Relaxed structures: amorphous Sn61Ga30In9 oxide

A learned potential made each cell by melting and quenching, and DFT then relaxed it at 0 K.

A cell of the glass, with its volume free (Ga11In3O65Sn22), relaxed in r2SCAN+rVV10:
101
Lattice="10.7125 0 0 0 10.7125 0 0 0 10.7125" pbc="T T T"
O 0.202 10.208 0.087
O 9.329 5.889 0.297
O 3.885 7.502 0.513
Sn 2.323 3.695 0.731
Sn 7.741 6.885 0.891
O 2.891 1.794 0.974
Sn 5.16 8.988 1.033
In 8.921 10.074 1.045
Sn 1.765 0.128 1.112
O 6.687 2.834 1.256
O 7.131 8.762 1.449
Sn 4.84 2.062 1.495
O 5.912 5.99 1.489
O 0.764 4.521 1.568
O 9.541 2.941 1.7
O 4.034 4.016 1.727
O 0.642 7.494 1.694
Ga 2.425 7.633 1.688
O 5.256 0.09 1.833
O 2.971 9.483 2.043
O 0.816 0.777 2.68
O 8.011 0.728 2.756
O 8.399 6.977 2.823
Sn 7.848 2.711 2.87
O 9.652 9.374 2.904
O 3.115 6.594 3.046
Sn 4.756 5.452 3.136
O 5.199 8.499 3.119
Sn 10.57 3.81 3.318
O 4.25 1.7 3.404
Sn 10.364 7.496 3.415
O 8.544 4.404 3.617
Sn 4.35 10.303 3.594
O 5.803 3.894 3.741
Ga 6.952 7.897 3.673
O 1.7 3.055 3.935
O 0.246 5.554 4.266
Sn 8.9 10.595 4.342
O 9.969 2.087 4.52
O 6.189 6.358 4.523
Sn 1.162 1.04 4.598
O 1.251 8.179 4.569
Ga 5.411 2.18 4.797
O 7.503 9.182 4.838
Ga 2.572 6.967 4.922
O 2.815 10.502 4.856
O 7.246 2.56 4.966
O 5.589 0.26 5.053
Ga 7.069 4.641 5.11
O 3.519 5.329 5.103
O 9.593 7.507 5.33
O 10.64 10.327 5.379
Sn 2.438 3.746 5.683
O 3.935 8.06 5.687
O 4.207 2.744 6.023
O 8.281 0.508 6.17
O 1.811 1.785 6.349
O 8.547 4.612 6.325
Sn 10.206 5.714 6.303
In 8.854 2.534 6.469
Sn 0.194 8.62 6.499
Ga 3.372 9.673 6.453
O 0.504 3.946 6.567
Sn 6.624 10.08 6.565
O 5.871 4.741 6.712
O 1.457 6.597 6.671
In 5.206 6.677 6.653
O 6.507 8.154 7.283
O 1.917 9.26 7.432
O 4.709 10.422 7.456
O 2.765 4.199 7.731
O 9.815 7.125 7.735
O 6.58 2.201 7.93
Sn 4.844 3.306 7.863
O 10.114 1.794 8.009
Sn 1.35 2.54 8.161
O 10.355 9.674 8.225
O 7.551 10.197 8.361
O 4.044 6.578 8.461
Sn 2.079 6.036 8.585
Ga 9.196 0.286 8.69
O 3.342 1.925 8.654
Ga 6.992 8.552 9.085
Ga 4.286 0.274 9.213
O 0.284 5.188 9.184
Ga 1.216 9.434 9.247
O 8.491 3.654 9.57
Ga 10.08 6.977 9.583
O 1.189 7.607 9.625
O 5.431 4.069 9.658
Sn 7.066 2.369 9.909
O 6.585 6.867 9.89
O 5.436 9.442 9.85
O 2.702 10.283 10.032
O 0.951 2.791 10.147
O 8.729 8.285 10.211
O 8.478 0.879 10.347
O 5.317 1.43 10.306
O 2.881 5.217 10.328
Sn 4.846 5.898 10.28
Sn 10.041 4.021 10.691

A cell of the glass, with its volume free (Ga11In3O65Sn22), relaxed in r2SCAN+rVV10:
101
Lattice="10.841 0 0 0 10.841 0 0 0 10.841" pbc="T T T"
O 2.019 3.327 0.106
Ga 6.094 5.812 0.108
In 10.677 9.509 0.079
Sn 5.256 1.085 0.206
O 2.454 8.441 0.22
O 5.948 7.712 0.323
Sn 1.296 1.412 0.423
O 8.707 7.115 0.601
Sn 4.399 8.947 0.636
O 4.531 4.982 0.673
O 10.722 0.384 1.386
O 3.029 0.793 1.358
O 8.356 2.416 1.436
O 10.374 4.721 1.511
O 6.911 4.985 1.517
O 5.522 10.404 1.532
Ga 1.293 4.23 1.557
O 5.09 2.396 1.751
O 0.081 8.206 1.802
Sn 1.988 7.484 1.961
O 8.516 9.876 1.981
O 2.284 5.523 2.327
Ga 5.385 4.222 2.416
O 3.81 8.288 2.405
Sn 8.568 4.261 2.487
Sn 8.887 7.839 2.528
Sn 9.175 0.929 2.612
O 1.414 2.659 2.56
Ga 6.779 9.965 2.813
O 6.875 8.049 2.882
Sn 3.478 1.821 3.064
O 3.915 3.74 3.543
O 8.974 5.993 3.47
O 7.376 0.802 3.59
O 9.594 2.921 3.575
O 6.872 3.806 3.675
O 4.837 6.066 3.79
O 2.001 7.337 4.024
O 10.424 0.497 4.091
Sn 2.959 5.429 4.269
O 9.381 8.427 4.38
Sn 0.499 2.546 4.458
Sn 5.635 7.748 4.505
O 5.908 9.732 4.527
O 2.117 1.333 4.643
O 4.539 1.142 4.686
In 0.551 8.373 4.95
O 1.533 4.186 5.191
Sn 6.406 0.717 5.371
O 7.037 6.585 5.366
Sn 6.944 4.508 5.479
Ga 8.919 6.847 5.496
Ga 9.943 0.274 5.87
O 10.755 6.63 5.913
O 10.337 2.106 6.135
O 6.606 2.566 6.22
O 3.52 5.663 6.157
Sn 3.164 1.039 6.349
O 0.492 9.9 6.257
O 8.092 10.791 6.269
O 8.634 4.977 6.456
O 5.031 8.114 6.491
O 3.652 2.916 6.919
O 9.052 8.1 7.122
O 5.23 0.58 7.222
O 6.008 4.771 7.224
O 2.96 10.026 7.238
Sn 2.221 4.611 7.251
O 1.6 1.271 7.684
In 4.822 6.411 7.701
Ga 10.713 7.191 7.693
Sn 5.409 2.811 7.928
O 1.643 6.484 7.924
Sn 8.444 9.765 7.99
O 10.016 0.201 8.066
Sn 10.687 2.243 8.128
Sn 4.735 9.51 8.054
Ga 1.154 10.278 8.093
O 8.75 2.837 8.284
O 0.718 3.98 8.276
Sn 8.059 4.827 8.415
O 6.656 9.094 8.616
O 3.683 4.867 8.759
O 9.634 6.171 8.805
O 0.625 8.558 8.899
O 3.962 7.819 9.02
O 6.845 6.325 9.275
O 6.589 3.575 9.383
Ga 2.118 7.399 9.47
O 4.317 2.262 9.666
O 8.863 9.236 9.903
O 4.495 10.31 9.972
O 1.313 10.725 9.992
Ga 7.461 8.023 10.102
O 7.052 0.945 10.16
O 10.447 2.109 10.182
Sn 8.349 2.442 10.262
Ga 3.656 3.904 10.306
O 8.688 4.453 10.383
Sn 10.106 5.829 10.693
O 1.204 6.256 10.808

A cell of the glass, with its volume free (Ga10In4O65Sn22), relaxed in r2SCAN+rVV10:
101
Lattice="10.7354 0 0 0 10.7354 0 0 0 10.7354" pbc="T T T"
O 3.065 9.179 0.007
O 7.605 8.946 0.191
In 5.371 9.386 0.203
Ga 2.111 0.246 0.375
O 1.039 7.439 0.371
O 0.798 1.669 0.502
O 6.165 2.918 0.691
O 0.821 4.67 0.683
O 5.475 7.264 0.707
O 9.173 0.579 1.249
O 9.135 3.168 1.161
O 3.566 0.965 1.291
Sn 7.5 1.677 1.536
Sn 4.191 2.952 1.468
Ga 8.114 7.804 1.55
O 6.988 5.299 1.635
O 9.284 6.382 1.584
O 1.15 10 1.7
Sn 2.321 8.319 1.843
O 3.255 6.532 1.911
Sn 0.415 2.958 1.958
O 6.38 0.028 2.103
O 4.165 9.091 2.323
O 2.353 3.374 2.417
Sn 5.235 6.405 2.514
O 4.647 4.486 2.726
Sn 8.598 4.657 2.729
O 8.91 9.026 2.695
In 1.724 5.426 2.791
Sn 10.202 10.497 2.796
O 6.822 7.723 2.885
Sn 4.399 0.211 2.992
O 10.559 4.418 3.219
O 1.108 7.405 3.161
O 4.811 2.134 3.291
O 7.817 2.703 3.27
O 0.199 1.559 3.447
Sn 7.147 9.484 3.791
O 2.925 0.259 4.326
Ga 3.977 3.535 4.34
O 8.507 0.139 4.384
O 7.756 4.952 4.518
O 5.135 6.698 4.459
O 9.606 7.049 4.47
O 0.368 9.933 4.483
O 5.454 10.232 4.604
O 2.765 5.139 4.688
Sn 0.553 7.973 5.007
Sn 1.21 1.045 5.187
O 2.594 8.432 5.164
O 2.389 2.721 5.277
In 7.304 2.806 5.263
O 5.37 3.566 5.612
Sn 8.121 6.561 5.626
Sn 3.65 6.818 5.716
O 7.491 8.628 5.718
Sn 3.807 10.037 5.922
O 10.618 3.815 6.34
Sn 8.866 10.312 6.316
Sn 1.769 4.349 6.369
O 1.288 6.491 6.392
O 7.557 1.151 6.648
O 2.158 0.115 6.741
O 10.484 0.741 6.711
O 4.602 8.388 6.686
O 10.193 8.765 6.687
O 6.551 6.429 6.933
O 7.656 3.833 7.141
O 3.842 5.378 7.099
O 9.276 6.171 7.195
O 4.705 0.536 7.265
Sn 5.709 4.534 7.4
Ga 6.306 8.268 7.402
Ga 0.004 7.234 7.801
Sn 9.474 4.294 7.936
O 2.429 3.266 7.992
Ga 0.877 10.379 8.023
O 7.632 9.703 8.065
O 5.433 2.724 8.35
O 1.387 8.547 8.274
Sn 6.521 0.965 8.375
Sn 3.663 1.726 8.682
O 0.463 5.575 8.837
O 10.42 2.89 8.963
O 5.551 8.225 9.087
O 2.113 0.557 9.268
O 10.14 10.463 9.31
O 5.861 5.111 9.399
O 9.644 7.625 9.398
Ga 8.752 9.199 9.539
O 3.173 6.318 9.606
In 2.088 4.464 9.697
Ga 2.205 7.879 9.722
O 5.192 0.448 9.82
O 8.66 4.925 9.819
Ga 4.964 6.648 9.799
O 7.811 1.424 9.92
Sn 9.8 1.535 10.179
O 3.489 3.088 10.349
Sn 10.264 6.09 10.619
Ga 7.063 4.477 10.682

A cell of the glass, with its volume free (Ga11In3O65Sn22), relaxed in r2SCAN+rVV10:
101
Lattice="10.7838 0 0 0 10.7838 0 0 0 10.7838" pbc="T T T"
O 4.386 4.659 0.277
O 10.12 7.678 0.334
O 9.177 2.167 0.371
O 1.824 9.165 0.378
O 9.221 10.36 0.412
O 10.329 5.038 0.781
Sn 5.97 8.026 0.894
Sn 7.67 0.713 1.084
Ga 1.996 2.455 1.108
O 1.148 0.803 1.307
O 4.676 9.543 1.323
O 5.804 1.641 1.466
Sn 9.351 3.574 1.832
Ga 4.022 4.918 2.149
O 5.144 6.587 2.134
Sn 10.111 6.729 2.136
Sn 1.525 9.83 2.298
O 2.596 3.607 2.425
O 7.327 7.602 2.397
O 7.035 10.339 2.546
O 8.023 2.232 2.63
O 5.718 4.125 2.568
O 8.58 5.244 2.668
O 1.225 7.876 2.72
Ga 6.802 5.725 2.824
Ga 5.066 10.524 2.87
O 10.686 2.828 3.101
Ga 6.264 2.499 3.322
O 0.45 5.488 3.332
O 9.562 8.317 3.297
O 3.139 10.478 3.262
O 3.323 5.91 3.575
O 0.33 10.467 3.847
Ga 1.38 3.812 3.91
Sn 7.645 8.889 3.932
O 5.071 1.252 4.063
O 5.57 9.069 4.09
Sn 4.726 7.259 4.191
Ga 10.678 1.41 4.391
Sn 1.597 6.72 4.414
O 6.339 6.069 4.576
O 1.563 2.134 4.843
O 8.555 10.438 4.89
Ga 10.197 9.143 4.98
In 3.143 0.795 5.055
O 6.818 3.13 5.087
O 3.012 7.963 5.085
O 1.863 4.895 5.42
O 9.457 2 5.702
O 8.601 8.051 5.683
O 10.018 4.979 5.844
O 0.407 7.664 5.776
Sn 8.506 3.784 5.971
O 5.231 7.508 6.2
O 4.753 4.424 6.338
O 2.711 10.138 6.534
O 10.584 10.315 6.491
Ga 5.954 5.882 6.567
O 3.739 1.942 6.732
Sn 8.723 0.357 6.811
Sn 5.65 2.609 6.77
Ga 2.955 4.694 6.846
Sn 9.627 6.715 6.807
O 6.539 0.749 6.95
O 7.738 5.522 6.973
Sn 3.625 8.356 7.032
O 7.496 3.076 7.581
O 3.21 6.363 7.715
Ga 1.177 10.095 7.694
O 8.026 9.843 8.223
O 2.224 3.876 8.381
O 0.319 6.367 8.427
O 4.979 8.945 8.384
O 9.562 1.333 8.486
O 8.674 7.28 8.527
O 5.723 5.81 8.564
O 2.263 8.697 8.565
Sn 3.117 2.005 8.731
O 4.941 3.028 8.737
Sn 6.18 10.494 8.691
O 1.578 0.738 8.829
O 9.374 4.414 9.003
O 10.629 9.373 9.123
Sn 7.614 5.684 9.221
O 4.398 0.464 9.294
Sn 8.383 2.674 9.336
Sn 3.937 5.914 9.559
Sn 0.546 4.707 9.667
O 6.924 1.342 9.923
Sn 0.951 7.792 9.858
Sn 8.718 8.785 9.919
In 3.641 9.546 10.201
In 10.779 0.714 10.252
O 7.156 3.993 10.404
O 1.987 6.049 10.39
O 0.827 2.913 10.499
O 4.354 7.558 10.518
O 6.831 9.548 10.52
Sn 5.389 2.869 10.71
O 7.449 7.005 10.705
O 3.427 2.209 10.774

A cell of the glass, with its volume free (Ga11In3O65Sn22), relaxed in r2SCAN+rVV10:
101
Lattice="10.6869 0 0 0 10.6869 0 0 0 10.6869" pbc="T T T"
O 2.787 7.815 0.077
Sn 4.039 6.158 0.202
O 2.905 10.392 0.244
O 5.9 1.616 0.297
Sn 9.529 9.36 0.349
Ga 6.579 3.394 0.646
O 5.807 7.063 0.695
O 8.519 5.818 1.115
O 0.132 8.097 1.241
Ga 7.377 0.629 1.337
In 4 1.341 1.414
Ga 10.308 6.367 1.628
Sn 2.079 8.85 1.649
Ga 5.654 8.749 1.726
O 8.097 2.248 1.769
O 8.72 10.115 1.946
O 3.241 5.836 2.029
O 6.405 4.43 2.156
O 5.916 10.557 2.238
O 1.469 2.404 2.321
O 4.028 3.298 2.267
O 1.091 10.413 2.288
O 4.009 8.5 2.469
Sn 2.209 4.177 2.576
O 0.496 5.212 2.826
Sn 7.365 6.065 2.776
O 6.989 8.042 2.798
O 3.601 0.692 3.343
O 9.24 6.924 3.32
O 1.82 7.658 3.27
Ga 3.749 7.012 3.622
O 6.187 2.234 3.68
Sn 8.348 2.396 3.716
In 8.616 9.027 3.747
Sn 1.454 0.984 3.77
Sn 5.154 3.995 3.783
O 8.516 4.489 3.844
O 5.41 6.038 3.843
Sn 5.483 0.396 4.213
O 10.186 1.588 4.294
Ga 10.075 5.549 4.355
O 7.708 0.192 4.505
O 3.056 4.529 4.468
O 10.417 9.605 4.655
Sn 1.362 8.469 4.998
O 5.193 9.354 5.074
O 2.122 2.037 5.39
O 3.089 7.351 5.412
O 2.189 10.244 5.428
O 0.121 4.191 5.52
O 0.13 6.958 5.554
O 8.116 2.436 5.706
O 5.845 3.964 5.682
O 8.009 8.329 5.731
In 9.396 0.45 5.98
O 4.969 1.275 6.018
Sn 2.039 3.911 6.104
O 8.505 5.741 6.298
Ga 6.32 8.756 6.313
O 5.573 7.074 6.589
Sn 9.26 3.782 6.749
Sn 3.115 0.82 6.823
Ga 6.387 2.4 6.792
Sn 9.42 7.526 6.881
Sn 6.496 5.368 7.009
O 1.958 5.561 7.282
Sn 3.619 6.808 7.284
O 9.943 9.501 7.298
O 9.984 1.993 7.502
O 2.704 2.798 7.664
O 7.461 3.767 7.73
O 4.573 5.018 7.724
O 7.486 1.1 7.892
O 2.491 8.399 8.033
O 1.618 0.313 8.115
O 6.644 9.245 8.09
Ga 0.793 9.181 8.302
O 5.304 2.275 8.426
O 10.091 4.656 8.394
O 0.017 7.33 8.448
O 4.204 10.49 8.362
O 7.376 6.211 8.751
Ga 0.978 5.704 8.963
Sn 6.007 0.408 9.098
Sn 3.93 3.586 9.082
O 4.592 7.367 9.079
Sn 8.945 1.844 9.242
Ga 3.609 9.084 9.536
Sn 6.553 7.878 9.589
O 2.655 5.129 9.785
Sn 8.854 5.327 9.892
Sn 1.524 1.012 10.02
O 0.394 9.924 9.988
O 8.078 3.47 10.175
O 8.449 8.01 10.163
O 8.116 0.245 10.255
O 10.573 2.004 10.346
O 3.018 2.294 10.409
O 5.172 4.444 10.45
O 5.562 9.509 10.488
O 0.053 5.605 10.618

A cell of the glass, with its volume free (Ga11In3O65Sn22), relaxed in r2SCAN+rVV10:
101
Lattice="10.7792 0 0 0 10.7792 0 0 0 10.7792" pbc="T T T"
O 6.228 9.322 0.067
O 1.14 6.34 0.238
O 4.492 3.363 0.299
O 1.847 3.782 0.473
Sn 8.082 6.584 0.477
O 6.937 5.006 0.699
Sn 7.884 3.319 0.913
Sn 2.189 10.531 0.909
Sn 7.262 0.029 0.965
O 8.998 1.439 1.002
O 6.407 1.856 0.996
O 9.73 4.41 1.038
Ga 0.087 7.815 1.056
Sn 3.294 4.857 1.171
O 3.327 8.693 1.207
Sn 5.304 8.506 1.678
Ga 4.718 2.241 1.818
O 0.463 10.463 1.771
O 3.428 0.858 2.042
O 9.378 7.122 1.977
O 6.929 7.449 2.017
O 8.533 9.939 2.334
O 5.788 10.304 2.404
O 3.745 6.205 2.631
O 1.066 7.719 2.653
Sn 9.902 0.664 2.82
O 3.654 3.625 2.77
O 8.116 3.467 2.877
O 0.24 2.386 3.018
Sn 9.964 4.124 3.163
Ga 8.313 8.243 3.189
Ga 2.792 7.924 3.354
O 0.955 4.969 3.463
O 5.403 1.803 3.553
O 4.599 8.466 3.627
Sn 4.281 0.116 3.806
In 2.001 3.024 4.03
Ga 6.935 2.638 4.128
O 6.12 4.341 4.115
O 2.535 9.757 4.055
O 8.476 1.404 4.181
Ga 4.362 5.032 4.152
O 9.194 5.732 4.173
Sn 0.241 6.753 4.296
O 9.78 8.401 4.428
O 10.65 0.207 4.711
O 7.27 7.967 4.786
O 2.909 1.328 4.874
O 2.176 7.062 4.904
In 7.255 5.811 5.061
O 5.132 6.258 5.335
O 10.176 3.544 5.421
O 3.1 4.204 5.376
O 5.449 10.353 5.42
Sn 5.368 8.214 5.54
Sn 1.679 10.669 5.695
Sn 9.668 1.618 5.868
O 6.885 2.465 6.042
Ga 9.458 9.196 6.053
O 0.235 6.437 6.328
O 3.585 8.571 6.51
O 8.409 10.754 6.485
O 0.494 9.282 6.672
Sn 6.488 0.657 6.779
O 0.784 1.503 6.756
O 8.098 4.981 6.846
Ga 2.195 7.228 6.754
Sn 10.163 4.824 7.1
Ga 2.801 4.276 7.184
O 6.15 7.614 7.349
O 2.751 0.062 7.489
O 9.056 2.32 7.667
O 3.403 5.975 7.665
O 8.993 8.445 7.724
Sn 7.327 3.48 7.922
O 1.117 4.283 7.963
Ga 3.999 9.632 7.996
O 5.768 10.148 8.07
O 3.229 2.804 8.272
O 6.042 1.941 8.407
O 5.641 4.486 8.526
O 1.483 7.62 8.468
Sn 1.677 1.428 8.608
Sn 5.164 6.455 8.687
Sn 10.667 8.81 8.783
In 7.251 8.87 8.898
O 0.024 0.026 9.019
O 9.701 5.235 9.053
Ga 4.74 2.945 9.314
O 4.14 8.299 9.251
Sn 9.377 1.379 9.569
O 0.275 2.449 9.741
O 6.871 6.982 9.711
O 8.121 3.004 9.761
O 8.064 10.693 9.799
O 2.818 0.651 10.076
Sn 0.336 4.492 10.233
Sn 2.571 7.529 10.206
O 9.548 7.977 10.374
O 3.981 6.095 10.478
O 1.196 8.973 10.63
